Relaxed point defects in ZrN4TiZn2 (Pc)

Each is one defect in a periodic cell, named by the atoms that it adds and removes. Nearby atoms may have rearranged, and its site needn't be the most stable one. Unless it was free, the lattice is the bulk crystal's, which may come from another functional.

Zn in place of one N atom (N63Ti16Zn33Zr16, charge -1), loosely relaxed in r2SCAN:
128
Lattice="-10.4989 -6.528 0.0046 10.4989 -6.528 -0.0046 -0.0246 -6.528 11.3288" pbc="T T T"
Zr 0.035 -10.598 0.016
Zr 0.009 -4.078 0.003
N -1.342 -5.77 0.82
N -1.366 -2.412 0.83
N -1.36 -12.24 0.944
N -1.327 -8.987 0.933
Ti 5.564 -8.936 0.903
N -6.982 -5.811 0.922
N 3.516 -5.763 0.912
Zn -4.928 -5.735 0.891
Zn 5.575 -5.694 0.899
Ti -4.915 -8.958 0.957
N -6.852 -8.927 1.031
N 3.638 -8.912 1
Zn -2.407 -4.086 1.609
N -4.291 -7.408 1.812
N 6.171 -7.394 1.799
N -4.377 -4.002 1.849
Zn -2.363 -10.608 1.868
N 0.978 -10.637 1.889
Zn 2.993 -10.627 1.902
N -4.311 -10.539 1.927
N -9.489 -7.376 1.898
Ti -7.535 -7.359 1.909
N 1.052 -7.396 1.869
Zn -2.367 -7.332 1.887
Ti 2.997 -7.338 1.888
Zn 8.085 -7.309 1.855
N 0.879 -4.085 1.942
Zn 2.913 -4.084 1.922
Zr -0.023 -12.246 2.824
Zr 0.02 -9.015 2.846
Zr -0.007 -5.751 2.784
Zr -0.165 -2.45 2.834
Ti 5.627 -10.545 3.744
Zn -4.909 -7.29 3.723
N 3.52 -7.266 3.737
Zn 5.569 -7.276 3.717
N -1.375 -13.743 3.805
N -6.864 -10.652 3.841
N 3.695 -10.664 3.834
Ti -4.933 -10.589 3.782
N -1.33 -10.613 3.778
N -1.347 -7.472 3.796
N -6.961 -7.273 3.754
Zn -1.941 -4.201 3.846
N -4.188 -5.571 4.612
Zn -2.388 -12.181 4.733
N 1.065 -12.239 4.719
Ti 3.014 -12.232 4.715
N -4.316 -12.126 4.656
Zn -2.366 -9.058 4.717
N -9.599 -8.998 4.707
Zn -7.567 -8.966 4.735
N -4.32 -8.999 4.749
N 0.999 -8.996 4.734
Zn 3.014 -8.967 4.741
N 1.051 -5.719 4.72
Ti 2.996 -5.71 4.723
N 6.115 -8.942 4.771
Zn 8.079 -8.715 4.808
Zn -2.382 -6.156 4.968
Zr -0.02 -13.895 5.661
Zr 0.027 -10.603 5.681
Zr 0.051 -7.394 5.659
Zr 0.033 -4.066 5.711
Zn 5.611 -12.207 6.549
N -6.975 -12.301 6.581
N 3.562 -12.298 6.559
Zn -4.924 -12.232 6.579
N -1.346 -12.23 6.622
Ti -4.924 -8.954 6.606
N -1.314 -8.996 6.609
Ti 5.576 -8.935 6.631
N -1.329 -15.425 6.689
N -6.859 -8.913 6.669
N 3.646 -8.91 6.688
N -1.353 -5.802 6.704
N -4.313 -13.913 7.499
N 1.06 -13.87 7.541
Ti 3.009 -13.856 7.545
Zn -2.37 -10.616 7.54
Zn 8.133 -10.603 7.507
N -4.306 -7.397 7.453
Zn -2.387 -13.841 7.592
N -9.531 -10.628 7.61
Zn -7.517 -10.612 7.584
N 0.983 -10.625 7.565
Zn 2.997 -10.62 7.571
N -4.316 -10.535 7.579
N 6.191 -10.537 7.582
Zn -2.381 -7.41 7.621
N 1.061 -7.366 7.557
Ti 3.009 -7.332 7.568
Zr -0.006 -15.533 8.507
Zr -0.012 -12.229 8.479
Zr 0.025 -9.013 8.512
Zr -0.037 -5.698 8.479
N -1.353 -17.142 9.432
Zn -4.93 -13.857 9.42
N -1.358 -13.871 9.436
N -6.979 -13.804 9.426
N 3.519 -13.799 9.399
Zn 5.568 -13.843 9.377
Ti -4.934 -10.613 9.436
N -1.334 -10.614 9.415
Ti 5.585 -10.611 9.443
N -1.362 -7.358 9.444
N -6.862 -10.666 9.518
N 3.654 -10.662 9.506
Zn -2.395 -12.268 10.327
N -4.317 -12.157 10.304
N 6.187 -12.163 10.304
Zn -2.395 -8.964 10.321
N -4.326 -15.552 10.428
Zn -2.377 -15.51 10.375
N 0.949 -15.513 10.393
Zn 2.949 -15.489 10.396
N -9.468 -12.251 10.395
Ti -7.526 -12.248 10.4
N 1.044 -12.232 10.376
Ti 2.993 -12.238 10.385
Zn 8.114 -12.234 10.377
N -4.34 -9.014 10.381
N 0.962 -8.986 10.4
Zn 2.974 -8.969 10.414
Zr -0.043 -13.897 11.315
Zr -0.048 -7.384 11.32

Zn in place of one N atom (N63Ti16Zn33Zr16, charge -3), loosely relaxed in r2SCAN:
128
Lattice="-10.4989 -6.528 0.0046 10.4989 -6.528 -0.0046 -0.0246 -6.528 11.3288" pbc="T T T"
Zr 0.039 -10.583 0.012
Zr 0.003 -7.348 0.002
Zr 0.031 -4.063 0.007
N -1.352 -5.773 0.808
N -1.345 -2.394 0.821
N -1.342 -12.236 0.944
N -1.326 -8.984 0.926
Ti 5.576 -8.953 0.934
N -6.967 -5.785 0.911
N 3.544 -5.77 0.905
Zn -4.922 -5.741 0.905
Zn 5.594 -5.722 0.915
Ti -4.901 -8.973 0.958
N -6.826 -8.929 1.01
N 3.654 -8.909 1.004
Zn -2.403 -4.105 1.571
N -4.293 -7.422 1.82
N 6.204 -7.413 1.823
N 0.945 -4.085 1.847
N -4.296 -10.556 1.932
Zn -2.343 -10.62 1.887
N 0.986 -10.614 1.882
Zn 3 -10.614 1.912
Ti -7.502 -7.35 1.894
N 1.082 -7.388 1.855
N -9.426 -7.331 1.859
Zn -2.366 -7.347 1.885
Ti 2.997 -7.329 1.898
Zn 8.128 -7.342 1.891
Zn 2.94 -4.089 1.902
N -4.366 -4.026 1.872
Zr 0.014 -12.244 2.811
Zr 0.024 -8.978 2.843
Zr -0.1 -5.683 2.813
Zr -0.089 -2.483 2.835
Zn -4.93 -7.357 3.735
N -6.974 -7.285 3.747
Zn 5.565 -7.304 3.736
N -1.352 -13.733 3.794
N -6.86 -10.66 3.839
N 3.711 -10.657 3.837
Ti -4.933 -10.617 3.786
N -1.321 -10.616 3.778
Ti 5.665 -10.616 3.792
N -1.368 -7.487 3.785
N 3.519 -7.264 3.755
Zn -1.88 -4.098 3.775
N -4.306 -12.151 4.662
Zn -2.375 -12.184 4.728
N 1.088 -12.217 4.714
Ti 3.042 -12.236 4.719
Zn -7.567 -8.972 4.743
Zn -2.371 -9.043 4.715
N 0.989 -8.982 4.732
Zn 3.003 -8.967 4.741
N -9.563 -8.945 4.742
N -4.345 -5.683 4.679
N 1.026 -5.738 4.733
Ti 2.957 -5.711 4.728
N -4.324 -9.04 4.763
N 6.111 -8.967 4.802
Zn 8.079 -8.709 4.842
Zn -2.413 -5.997 4.877
Zr 0 -13.895 5.636
Zr -0.008 -7.363 5.636
Zr -0.093 -4.061 5.637
Zr 0.024 -10.591 5.665
N -6.978 -12.302 6.58
N 3.525 -12.303 6.59
Zn -4.932 -12.246 6.58
N -1.357 -12.219 6.616
Zn 5.57 -12.246 6.603
Ti -4.928 -8.969 6.62
N -1.339 -8.996 6.603
Ti 5.561 -8.946 6.647
N -1.346 -15.42 6.69
N -6.853 -8.919 6.676
N 3.631 -8.915 6.693
N -1.378 -5.803 6.719
N -4.316 -13.921 7.505
Zn -2.375 -10.612 7.526
Zn 8.122 -10.611 7.515
N -4.316 -7.425 7.493
N 1.044 -7.362 7.548
N 1.056 -13.86 7.55
Ti 2.995 -13.866 7.559
Zn -2.387 -13.836 7.581
N -9.531 -10.615 7.587
Zn -7.545 -10.614 7.581
N -4.325 -10.553 7.589
N 0.965 -10.615 7.56
Zn 2.971 -10.616 7.585
N 6.179 -10.553 7.598
Zn -2.388 -7.392 7.605
Ti 2.983 -7.33 7.559
Zr 0.007 -15.536 8.484
Zr -0.035 -12.223 8.47
Zr -0.004 -8.999 8.499
Zr -0.029 -5.676 8.45
N -1.353 -17.136 9.429
Zn -4.935 -13.863 9.422
N -1.367 -13.862 9.428
Zn 5.569 -13.855 9.413
N -6.982 -13.8 9.416
N 3.523 -13.799 9.411
Ti -4.932 -10.619 9.448
N -1.353 -10.609 9.395
N -1.368 -7.354 9.444
N -6.855 -10.661 9.515
N 3.659 -10.661 9.511
Ti 5.588 -10.619 9.457
Zn -2.393 -12.26 10.319
N -4.32 -12.167 10.312
N 6.202 -12.169 10.319
Zn -2.387 -8.961 10.324
N -4.314 -15.556 10.428
Zn -2.362 -15.491 10.361
N 0.951 -15.505 10.384
Zn 2.951 -15.489 10.406
N -9.463 -12.232 10.379
Ti -7.526 -12.241 10.395
N 1.046 -12.237 10.355
Ti 2.989 -12.237 10.393
Zn 8.132 -12.243 10.38
N -4.335 -9.028 10.407
N 0.964 -8.971 10.37
Zn 2.968 -8.963 10.408
Zr -0.033 -7.378 11.318

Zn in place of one N atom (N63Ti16Zn33Zr16, charge +2, atomic moments summing to 0.7 μB), loosely relaxed in r2SCAN:
128
Lattice="-10.4989 -6.528 0.0046 10.4989 -6.528 -0.0046 -0.0246 -6.528 11.3288" pbc="T T T"
Zn 5.318 -5.494 0.545
N -1.309 -12.268 0.921
N -1.344 -8.998 0.92
N -6.952 -5.776 0.916
N 3.435 -5.75 0.868
Zn -4.908 -5.713 0.918
N -1.367 -5.727 0.94
N -1.308 -2.47 0.909
Ti -4.895 -8.985 0.952
N -6.81 -8.931 1.001
N 3.734 -8.888 1.026
Ti 5.675 -8.852 1.004
Zn -2.336 -10.613 1.833
Zn 8.206 -7.474 1.785
N -4.305 -7.434 1.812
N -4.326 -10.693 1.927
N 0.984 -10.62 1.888
Zn 3.007 -10.604 1.899
N -9.43 -7.367 1.875
Zn -2.377 -7.357 1.879
N 1.045 -7.368 1.867
Ti -7.473 -7.343 1.887
Ti 3.011 -7.341 1.888
Zn -2.37 -4.098 1.871
N 0.955 -4.109 1.881
Zn 2.943 -4.062 1.909
N -4.322 -3.95 1.913
Zn 6.34 -6.292 2.509
Zr -0.007 -12.237 2.794
Zr 0.011 -9.012 2.825
Zr -0.038 -5.712 2.796
Zr 0.04 -2.489 2.84
N -1.363 -10.635 3.742
N -6.969 -7.283 3.74
Zn -4.923 -7.337 3.738
N -1.335 -13.894 3.757
N -6.861 -10.656 3.842
N 3.653 -10.672 3.845
Ti -4.967 -10.564 3.805
Ti 5.574 -10.645 3.783
N -1.367 -7.356 3.766
N 3.426 -7.284 3.791
N -1.355 -4.088 3.751
Zn 5.279 -7.497 4.293
N -4.311 -12.236 4.518
N -4.307 -5.658 4.638
Zn -2.356 -12.261 4.736
Ti 2.986 -12.258 4.717
N 1.032 -12.248 4.703
N -9.538 -8.995 4.73
Zn -2.372 -8.981 4.687
N 0.923 -8.99 4.72
Zn 8.137 -8.975 4.676
Zn -2.384 -5.724 4.709
N 0.997 -5.714 4.708
Ti 2.923 -5.689 4.739
N 6.195 -9.101 4.817
Zn -7.534 -8.951 4.757
N -4.319 -9.034 4.758
Zn 2.897 -9.033 4.772
Zr -0.017 -13.913 5.63
Zr -0.053 -7.38 5.638
Zr -0.016 -10.605 5.661
Zr -0.028 -4.069 5.673
N -1.35 -15.516 6.591
N -6.974 -12.309 6.561
Zn -4.938 -12.256 6.649
N -1.392 -12.262 6.591
N 3.517 -12.323 6.564
Zn 5.569 -12.287 6.559
Ti -4.93 -8.974 6.628
N -1.358 -8.988 6.586
N -1.37 -5.731 6.607
Ti 5.572 -9.021 6.675
N -6.857 -8.924 6.681
N 3.642 -8.934 6.678
N -4.318 -13.963 7.479
Zn -2.39 -13.905 7.548
N 1.018 -13.884 7.534
Ti 2.974 -13.876 7.547
N -9.546 -10.625 7.548
Zn -2.388 -10.611 7.531
N 0.935 -10.638 7.541
Zn 8.132 -10.638 7.539
N -4.308 -7.438 7.484
N 1.029 -7.366 7.53
Ti 2.979 -7.349 7.549
Zn -7.533 -10.616 7.586
N -4.336 -10.572 7.593
Zn 2.947 -10.642 7.559
N 6.19 -10.604 7.583
Zn -2.386 -7.356 7.553
Zr 0.005 -15.542 8.5
Zr -0.072 -12.236 8.456
Zr -0.002 -9.017 8.492
Zr -0.023 -5.703 8.464
N -1.337 -17.151 9.425
Zn -4.929 -13.86 9.419
N -1.382 -13.887 9.435
Zn 5.55 -13.879 9.377
N -6.979 -13.808 9.397
N 3.506 -13.802 9.4
N -1.374 -10.615 9.419
Ti 5.567 -10.615 9.408
N -1.352 -7.356 9.436
N -6.84 -10.658 9.515
N 3.638 -10.677 9.488
Ti -4.917 -10.601 9.477
N 6.233 -12.18 10.223
N 0.973 -12.25 10.347
N -4.328 -12.162 10.324
Ti 2.904 -12.244 10.328
Zn -2.379 -8.968 10.348
N -4.336 -15.573 10.427
Zn -2.384 -15.519 10.35
N 0.963 -15.502 10.386
Zn 2.984 -15.49 10.419
Zn -2.403 -12.254 10.378
Zn 8.148 -12.263 10.383
N -9.444 -12.246 10.361
Ti -7.487 -12.245 10.386
N 0.962 -9 10.371
Zn 2.976 -8.972 10.389
N -4.334 -8.994 10.491
Zr 0.025 -17.129 11.322
Zr -0.053 -13.911 11.297
Zr -0.027 -10.597 11.322
Zr 0.021 -7.374 11.286

Zn in place of one N atom (N63Ti16Zn33Zr16, charge +4, atomic moments summing to 0.5 μB), loosely relaxed in r2SCAN:
128
Lattice="-10.4989 -6.528 0.0046 10.4989 -6.528 -0.0046 -0.0246 -6.528 11.3288" pbc="T T T"
Zr 0.038 -10.583 0.014
Zn 5.701 -5.582 0.835
Ti 5.659 -9.142 0.855
Ti -4.933 -8.96 0.946
N -7.004 -5.76 0.913
Zn -4.956 -5.769 0.897
N 3.573 -5.729 0.889
N -1.408 -2.448 0.949
N -1.4 -12.272 0.964
N -1.346 -8.972 0.961
N 3.763 -8.962 0.994
N -6.866 -8.883 0.978
N -1.431 -5.742 0.964
Zn 1.684 -5.96 1.22
Zn -2.384 -10.652 1.847
N -4.358 -7.428 1.83
N 5.945 -7.432 1.832
Zn -2.421 -4.062 1.833
N 0.94 -10.6 1.919
Zn 2.97 -10.607 1.929
N -4.313 -10.536 1.944
N -9.482 -7.373 1.881
Zn -2.456 -7.375 1.897
Ti -7.504 -7.317 1.887
Ti 3.949 -7.331 1.946
Zn 8.014 -7.345 1.909
N 0.948 -4.193 1.917
N -4.329 -4.106 1.933
Zn 3.041 -3.891 2.023
Zr -0.002 -12.265 2.815
Zr -0.128 -9.128 2.925
Zr 0.028 -2.466 2.851
Zr -0.363 -5.625 2.968
N -6.996 -7.292 3.738
N -1.371 -13.888 3.766
N 3.638 -10.675 3.845
Ti -4.902 -10.62 3.813
N -1.328 -10.597 3.769
Ti 5.564 -10.642 3.796
N -1.386 -7.363 3.787
Zn -4.944 -7.35 3.757
N 3.563 -7.302 3.788
N -1.41 -4.073 3.785
N -6.841 -10.678 3.889
Zn 5.667 -7.345 3.99
N 1.029 -12.254 4.71
Ti 2.999 -12.261 4.718
N -4.246 -12.146 4.685
N -9.553 -8.991 4.723
N 0.946 -8.981 4.705
Zn 2.965 -8.994 4.743
Zn 8.134 -8.964 4.743
N -4.361 -5.662 4.668
N 0.971 -5.723 4.675
Ti 2.944 -5.727 4.71
Zn -2.341 -12.247 4.764
N 6.202 -9.072 4.781
Zn -7.523 -8.962 4.765
N -4.323 -9.031 4.758
Zn -2.398 -8.966 4.79
Zn -2.481 -5.753 4.9
Zr -0.004 -13.899 5.66
Zr 0.049 -10.611 5.708
Zr -0.008 -7.38 5.666
Zr 0.021 -4.07 5.719
N -6.998 -12.318 6.542
N -1.324 -15.514 6.617
Zn -4.932 -12.254 6.592
N -1.326 -12.252 6.638
N 3.505 -12.326 6.57
Zn 5.55 -12.263 6.597
Ti -4.929 -8.976 6.617
N -1.326 -8.997 6.611
Ti 5.568 -8.982 6.632
N -1.366 -5.727 6.626
N -6.862 -8.935 6.677
N 3.635 -8.924 6.672
N -4.318 -13.953 7.482
Zn -2.401 -13.881 7.523
Ti 2.991 -13.889 7.536
Zn -2.384 -10.622 7.534
Zn 2.992 -10.625 7.539
Zn 8.115 -10.623 7.543
N -4.309 -7.428 7.469
N 1.024 -7.359 7.547
Ti 2.99 -7.346 7.547
N 1.023 -13.887 7.559
N -9.539 -10.636 7.577
Zn -7.511 -10.636 7.567
N -4.323 -10.571 7.572
N 0.967 -10.625 7.591
N 6.178 -10.569 7.588
Zn -2.396 -7.367 7.561
Zr 0.026 -15.557 8.495
Zr -0.003 -12.221 8.464
Zr 0.006 -8.984 8.512
Zr -0.045 -5.719 8.495
N -1.348 -17.148 9.439
Zn -4.956 -13.881 9.398
N -1.416 -13.879 9.444
Zn 5.575 -13.886 9.372
N -7.01 -13.811 9.403
N 3.523 -13.825 9.382
Ti -4.966 -10.647 9.404
N -1.346 -10.636 9.44
Ti 5.565 -10.618 9.425
N -1.377 -7.35 9.438
N -6.896 -10.664 9.509
N 3.631 -10.666 9.472
Zn -2.443 -15.612 10.312
Ti 3.037 -12.253 10.303
N -4.38 -12.182 10.307
Zn -2.477 -12.2 10.337
N 6.174 -12.19 10.278
Zn -2.395 -8.953 10.307
N -4.357 -15.568 10.418
N 0.908 -15.457 10.433
Zn 2.94 -15.488 10.406
N -9.501 -12.244 10.399
Ti -7.529 -12.249 10.385
Zn 8.102 -12.25 10.361
N -4.318 -9.063 10.355
N 0.905 -9 10.427
Zn 2.934 -8.971 10.386
N 1.038 -12.279 10.504
Zr -0.321 -13.936 11.197
Zr -0.125 -10.559 11.32
Zr -0.07 -7.355 11.299

Zn in place of one N atom (N63Ti16Zn33Zr16, charge -2, atomic moments summing to 0.7 μB), loosely relaxed in r2SCAN:
128
Lattice="-10.4989 -6.528 0.0046 10.4989 -6.528 -0.0046 -0.0246 -6.528 11.3288" pbc="T T T"
Zr 0.036 -10.591 0.013
Zr 0.028 -4.07 0.003
N -1.346 -5.768 0.815
N -1.351 -2.403 0.826
N -1.351 -12.239 0.944
N -1.328 -8.984 0.929
Ti 5.573 -8.945 0.924
N -6.973 -5.794 0.916
N 3.534 -5.769 0.908
Zn -4.924 -5.736 0.903
Zn 5.587 -5.71 0.911
Ti -4.904 -8.965 0.958
N -6.835 -8.925 1.018
N 3.648 -8.909 1.003
Zn -2.401 -4.089 1.58
N -4.291 -7.414 1.818
N 6.194 -7.405 1.814
Zn -2.352 -10.614 1.88
N 0.979 -10.623 1.884
Zn 2.99 -10.618 1.904
N -4.303 -10.548 1.931
N -9.454 -7.354 1.876
Ti -7.515 -7.353 1.898
N 1.063 -7.381 1.866
Zn -2.366 -7.336 1.887
Ti 2.993 -7.333 1.892
Zn 8.114 -7.324 1.874
N 0.923 -4.084 1.885
Zn 2.933 -4.086 1.906
N -4.364 -4.015 1.872
Zr -0.004 -12.242 2.816
Zr 0.018 -8.992 2.845
Zr -0.058 -5.709 2.804
Zr -0.109 -2.465 2.831
N -6.969 -7.28 3.749
Zn -4.922 -7.326 3.732
N 3.519 -7.264 3.745
Zn 5.565 -7.295 3.727
N -1.36 -13.741 3.8
N -6.862 -10.656 3.838
N 3.688 -10.66 3.835
Ti -4.933 -10.606 3.785
N -1.326 -10.617 3.779
Ti 5.626 -10.588 3.772
N -1.362 -7.486 3.791
Zn -1.915 -4.14 3.806
Zn -2.381 -12.185 4.732
N 1.076 -12.229 4.716
Ti 3.026 -12.237 4.718
N -4.311 -12.143 4.659
Zn -2.371 -9.051 4.718
N -9.578 -8.97 4.727
Zn -7.566 -8.968 4.739
N 0.991 -8.987 4.733
Zn 3.003 -8.963 4.74
N 1.033 -5.726 4.725
Ti 2.973 -5.71 4.724
N -4.28 -5.631 4.65
N -4.325 -9.022 4.758
N 6.118 -8.964 4.782
Zn 8.081 -8.702 4.828
Zn -2.391 -6.065 4.918
Zr -0.006 -13.895 5.649
Zr 0.015 -7.379 5.648
Zr 0.024 -10.597 5.672
Zr -0.038 -4.063 5.67
N -6.979 -12.301 6.579
N 3.541 -12.302 6.576
Zn -4.929 -12.241 6.579
N -1.351 -12.226 6.619
Zn 5.587 -12.229 6.582
Ti -4.927 -8.963 6.615
N -1.329 -8.998 6.606
Ti 5.57 -8.943 6.638
N -1.338 -15.423 6.688
N -6.857 -8.917 6.672
N 3.64 -8.913 6.688
N -1.369 -5.81 6.716
N -4.315 -13.919 7.501
N 1.059 -13.865 7.546
Zn -2.372 -10.617 7.535
Zn 8.127 -10.608 7.511
N -4.315 -7.413 7.478
N 1.054 -7.364 7.55
Ti 3.003 -13.863 7.554
Zn -2.387 -13.839 7.586
N -9.537 -10.621 7.588
Zn -7.538 -10.614 7.58
N 0.974 -10.621 7.561
Zn 2.984 -10.618 7.578
N -4.321 -10.547 7.585
N 6.185 -10.546 7.592
Zn -2.386 -7.405 7.614
Ti 2.996 -7.331 7.562
Zr 0.001 -15.534 8.495
Zr -0.024 -12.227 8.475
Zr 0.01 -9.007 8.504
Zr -0.037 -5.688 8.462
N -1.354 -17.14 9.429
Zn -4.931 -13.859 9.422
N -1.363 -13.867 9.432
N -6.98 -13.8 9.418
N 3.523 -13.8 9.406
Zn 5.571 -13.85 9.402
Ti -4.933 -10.617 9.443
N -1.343 -10.612 9.404
N -1.365 -7.358 9.446
N -6.86 -10.662 9.513
N 3.658 -10.66 9.509
Ti 5.589 -10.615 9.452
Zn -2.393 -12.262 10.324
N -4.318 -12.162 10.311
N 6.196 -12.166 10.315
Zn -2.389 -8.965 10.323
N -4.319 -15.553 10.428
Zn -2.368 -15.499 10.367
N 0.951 -15.509 10.388
Zn 2.952 -15.489 10.401
N -9.464 -12.24 10.385
Ti -7.525 -12.243 10.396
N 1.048 -12.236 10.364
Ti 2.994 -12.238 10.389
Zn 8.124 -12.242 10.378
N -4.336 -9.024 10.398
N 0.965 -8.977 10.382
Zn 2.973 -8.964 10.409
Zr -0.031 -13.885 11.323
Zr -0.037 -7.379 11.315

Zn in place of one Ti atom (N64Ti15Zn33Zr16, charge -2), loosely relaxed in r2SCAN:
128
Lattice="-10.4989 -6.528 0.0046 10.4989 -6.528 -0.0046 -0.0246 -6.528 11.3288" pbc="T T T"
Zr 0.018 -10.581 0.009
Zr 0.013 -7.363 0.007
Zr 0.016 -4.072 0.012
N 3.539 -5.704 0.834
N -1.345 -12.245 0.941
N -1.342 -8.988 0.926
N -6.974 -5.79 0.916
Zn -4.915 -5.717 0.927
N -1.369 -5.707 0.938
Zn 5.546 -5.733 0.909
N -1.329 -2.442 0.932
Ti -4.91 -8.962 0.96
N 3.704 -8.971 0.988
Ti 5.565 -8.96 0.962
N -6.843 -8.895 1.016
N -4.298 -7.414 1.829
N 6.202 -7.393 1.83
Zn -2.368 -10.615 1.871
N 0.966 -10.623 1.892
Zn 3.006 -10.581 1.899
N -4.306 -10.542 1.927
N -9.473 -7.35 1.877
Ti -7.51 -7.336 1.901
Zn -2.374 -7.345 1.883
N 0.933 -7.342 1.883
Zn 3.003 -7.326 1.89
Zn 8.108 -7.34 1.883
Zn -2.372 -4.09 1.877
N 0.961 -4.073 1.893
Zn 3.004 -4.111 1.886
N -4.309 -4.039 1.947
Zr -0.027 -12.215 2.812
Zr 0.032 -8.979 2.825
Zr 0.002 -5.715 2.797
Zr -0.002 -2.479 2.844
Zn 5.535 -7.315 3.728
N -1.356 -13.868 3.782
N -6.839 -10.661 3.829
Ti -4.918 -10.619 3.784
N -1.346 -10.622 3.768
Ti 5.576 -10.613 3.788
N -6.978 -7.277 3.753
Zn -4.919 -7.331 3.753
N -1.374 -7.344 3.784
N 3.528 -7.262 3.831
N -1.351 -4.069 3.774
N 3.641 -10.673 3.859
N -4.302 -12.157 4.667
Zn -2.389 -12.245 4.713
N 1.028 -12.239 4.714
Ti 2.989 -12.247 4.729
N -9.543 -8.971 4.735
Zn -7.515 -8.985 4.741
Zn -2.375 -8.977 4.691
N 0.948 -8.98 4.736
Zn 8.114 -8.967 4.692
Zn 2.982 -8.94 4.731
Zn -2.387 -5.709 4.707
N 1.01 -5.714 4.715
Ti 2.999 -5.739 4.71
N -4.312 -5.637 4.662
N -4.32 -9.025 4.765
N 6.177 -9.027 4.763
Zr -0.036 -13.895 5.647
Zr -0.029 -7.364 5.634
Zr -0.007 -10.592 5.669
Zr -0.002 -4.064 5.663
N -1.351 -15.502 6.594
N -6.98 -12.323 6.596
Zn -4.93 -12.258 6.58
N 3.515 -12.316 6.579
Zn 5.572 -12.253 6.582
N -1.373 -12.25 6.608
Ti -4.924 -8.971 6.622
N -1.351 -8.981 6.599
Ti 5.571 -8.967 6.617
N -1.37 -5.716 6.612
N -6.857 -8.929 6.683
N 3.642 -8.929 6.69
N -4.317 -13.948 7.494
N 1.023 -13.88 7.545
Zn -2.384 -10.621 7.533
Zn 8.116 -10.613 7.526
N -4.314 -7.421 7.486
N 1.021 -7.353 7.54
Zn -2.393 -7.348 7.545
Zn -2.395 -13.876 7.55
Ti 2.987 -13.878 7.567
N -9.555 -10.621 7.563
Zn -7.528 -10.634 7.575
N -4.326 -10.558 7.596
N 0.942 -10.611 7.562
Zn 2.97 -10.627 7.58
N 6.174 -10.555 7.588
Ti 2.986 -7.346 7.556
Zr -0.004 -15.526 8.507
Zr -0.039 -12.231 8.479
Zr -0.011 -8.994 8.51
Zr -0.035 -5.704 8.476
N -1.349 -17.14 9.424
Zn -4.932 -13.861 9.418
N -1.381 -13.873 9.426
Zn 5.562 -13.869 9.417
N -6.99 -13.802 9.413
N 3.514 -13.823 9.397
N -1.353 -10.611 9.424
N -1.378 -7.343 9.439
N -6.864 -10.68 9.505
Ti -4.931 -10.62 9.458
N 3.647 -10.649 9.495
Ti 5.571 -10.617 9.453
N -4.32 -12.171 10.326
N 6.191 -12.169 10.302
N -4.326 -15.553 10.429
Zn -2.382 -15.491 10.369
N 0.949 -15.505 10.382
Zn 2.993 -15.494 10.449
Zn -2.397 -12.253 10.385
N -9.48 -12.234 10.378
Ti -7.518 -12.246 10.394
N 0.998 -12.234 10.372
Ti 2.985 -12.236 10.403
Zn 8.104 -12.242 10.379
N -4.328 -9.038 10.414
Zn -2.392 -8.976 10.373
N 0.945 -8.975 10.392
Zn 2.972 -8.968 10.407
Zr -0.045 -7.366 11.298
